Relaxed surfaces of GeSc3Te2 (R-3m)

Miller indices refer to the conventional cell with roughly a = 4.0 Å, c = 30.2 Å. A slab's termination, or an adsorbate's site, needn't be the most stable one. Unless it was free, the lattice is the bulk crystal's, which may come from another functional.

A (01-12) slab (5 Ge, 15 Sc and 10 Te atoms), relaxed in r2SCAN:
30
Lattice="4.0626 0 0 0 10.4172 0 0 0 31.6903" pbc="T T F"
Te 0 2.063 7.398
Sc 2.031 0.026 8.4
Sc 2.031 3.343 9.022
Ge 0 8.787 8.98
Sc 2.031 7.26 9.919
Te 0 5.034 10.339
Te 2.031 1.318 10.989
Sc 0 9.608 11.636
Sc 0 2.841 12.422
Ge 2.031 8.01 12.472
Sc 0 6.39 13.255
Te 2.031 4.284 13.929
Te 0 0.584 14.32
Sc 2.031 8.873 15.048
Sc 2.031 2.04 15.845
Ge 0 7.248 15.845
Sc 2.031 5.624 16.642
Te 0 3.495 17.37
Te 2.031 10.213 17.761
Sc 0 8.107 18.435
Ge 2.031 6.487 19.218
Sc 0 1.239 19.269
Sc 0 4.889 20.054
Te 2.031 2.762 20.702
Te 0 9.462 21.352
Sc 2.031 7.237 21.771
Sc 2.031 0.737 22.668
Ge 0 5.71 22.71
Sc 2.031 4.054 23.291
Te 0 2.017 24.292

A (0 1 -1 11) slab (10 Ge, 30 Sc and 20 Te atoms), relaxed in r2SCAN:
60
Lattice="8.1252 0 0 2.0313 16.4146 0 0 0 25.9101" pbc="T T F"
Te 8.124 4.323 7.318
Te 2.031 15.098 7.37
Sc 8.124 1.461 7.799
Sc 1.867 6.369 8.448
Sc 6.258 6.368 8.449
Ge 4.063 8.021 8.542
Ge 8.124 8.204 8.718
Sc 2.095 9.755 9.243
Sc 6.029 9.75 9.25
Te 2.139 1.518 9.545
Te 5.984 1.513 9.545
Te 4.064 12.037 9.529
Te 8.124 12.019 9.54
Sc 3.815 14.973 9.64
Sc 8.372 14.957 9.639
Sc 8.124 3.599 10.366
Sc 4.064 3.553 10.589
Ge 2.035 5.34 10.877
Ge 6.09 5.341 10.879
Sc 4.061 7.131 11.165
Sc 8.127 7.129 11.318
Te 6.093 15.123 11.56
Sc 2.032 12.211 11.686
Sc 6.093 12.201 11.7
Te 2.031 15.162 11.823
Te 2.038 9.258 12.087
Te 6.088 9.257 12.09
Sc 2.067 0.841 12.505
Sc 6.058 0.841 12.506
Ge 8.125 2.588 12.877
Ge 4.063 2.591 13.033
Sc 1.996 4.337 13.405
Sc 6.13 4.337 13.404
Te 4.056 12.334 13.824
Te 8.131 12.336 13.82
Te 4.063 6.43 14.087
Sc 4.062 9.382 14.224
Sc 8.126 9.392 14.21
Te 8.126 6.47 14.35
Sc 6.092 14.464 14.592
Sc 2.033 14.462 14.745
Ge 4.059 16.253 15.033
Ge 8.129 16.252 15.031
Sc 8.124 1.625 15.321
Sc 4.063 1.579 15.544
Sc 2.279 6.62 16.27
Sc 5.847 6.636 16.271
Te 1.923 3.66 16.365
Te 6.203 3.665 16.365
Te 2.03 9.556 16.381
Te 6.095 9.573 16.37
Sc 3.999 11.838 16.667
Sc 8.19 11.843 16.66
Ge 6.095 13.389 17.192
Ge 2.031 13.572 17.368
Sc 4.227 15.224 17.462
Sc 7.962 15.224 17.461
Sc 4.063 3.717 18.111
Te 4.063 6.495 18.54
Te 4.063 0.855 18.592

A (01-15) slab (10 Ge, 30 Sc and 20 Te atoms), relaxed in r2SCAN:
60
Lattice="8.1252 0 0 2.0313 11.7218 0 0 0 30.1322" pbc="T T F"
Sc 6.084 1.194 8.015
Te 8.124 10.215 8.413
Te 4.062 10.349 8.448
Sc 2.092 8.111 8.895
Sc 6.032 8.113 8.897
Ge 4.069 6.347 8.98
Ge 8.116 6.4 8.968
Te 8.196 2.444 9.208
Te 3.988 2.455 9.216
Sc 2.011 4.667 9.445
Sc 6.11 4.614 9.489
Sc 2.029 11.369 10.327
Sc 6.092 11.374 10.326
Sc 4.065 6.451 11.747
Sc 8.12 6.458 11.727
Te 2.027 8.728 11.699
Te 6.097 8.73 11.7
Ge 2.029 4.673 12.106
Ge 6.095 4.669 12.132
Te 2.03 0.619 12.283
Te 6.094 0.597 12.282
Sc 4.056 2.864 12.325
Sc 8.13 2.862 12.329
Sc 4.062 9.686 13.529
Sc 8.126 9.662 13.571
Te 4.064 6.961 14.712
Te 8.123 6.953 14.707
Sc 2.033 4.712 14.814
Sc 6.092 4.707 14.841
Ge 4.063 2.922 15.066
Ge 8.125 2.922 15.066
Sc 2.034 1.136 15.291
Sc 6.092 1.131 15.318
Te 2.033 10.612 15.425
Te 6.092 10.603 15.42
Sc 2.031 7.902 16.561
Sc 6.095 7.879 16.603
Sc 4.07 2.979 17.807
Sc 8.121 2.982 17.803
Te 6.096 5.224 17.849
Te 2.032 5.246 17.851
Ge 2.031 1.175 18.001
Ge 6.096 1.171 18.026
Te 4.059 8.835 18.432
Te 8.129 8.837 18.433
Sc 2.036 11.107 18.405
Sc 6.091 11.114 18.385
Sc 4.064 6.191 19.806
Sc 8.127 6.196 19.806
Sc 2.015 1.229 20.643
Sc 6.114 1.176 20.688
Te 4.138 3.388 20.917
Te 8.055 3.399 20.924
Sc 4.124 9.452 21.235
Sc 8.065 9.454 21.237
Ge 2.04 11.165 21.164
Ge 6.088 11.218 21.152
Te 6.095 7.216 21.684
Te 2.032 7.35 21.72
Sc 2.041 4.649 22.117

A (01-18) slab (5 Ge, 15 Sc and 10 Te atoms), relaxed in r2SCAN:
30
Lattice="4.0626 0 0 0 13.8218 0 0 0 26.2884" pbc="T T F"
Te 0 4.939 7.387
Ge 0 8.975 7.937
Sc 2.031 7.069 7.982
Sc 0 2.199 8.203
Sc 2.031 10.683 8.22
Te 0 13.098 8.25
Te 2.031 2.664 10.095
Sc 0 4.875 10.445
Sc 2.031 13.57 10.42
Ge 2.031 6.673 10.614
Sc 0 8.475 10.66
Te 2.031 10.695 11.104
Te 0 0.221 12.538
Sc 2.031 2.449 13.062
Ge 0 4.269 13.144
Sc 0 11.18 13.144
Sc 2.031 6.089 13.226
Te 0 8.317 13.75
Te 2.031 11.664 15.184
Sc 0 0.062 15.628
Ge 2.031 1.865 15.674
Sc 0 3.663 15.843
Sc 2.031 8.79 15.868
Te 2.031 5.874 16.194
Te 0 9.261 18.038
Sc 0 6.339 18.085
Sc 2.031 11.677 18.068
Sc 2.031 1.469 18.306
Ge 0 13.385 18.351
Te 0 3.599 18.901
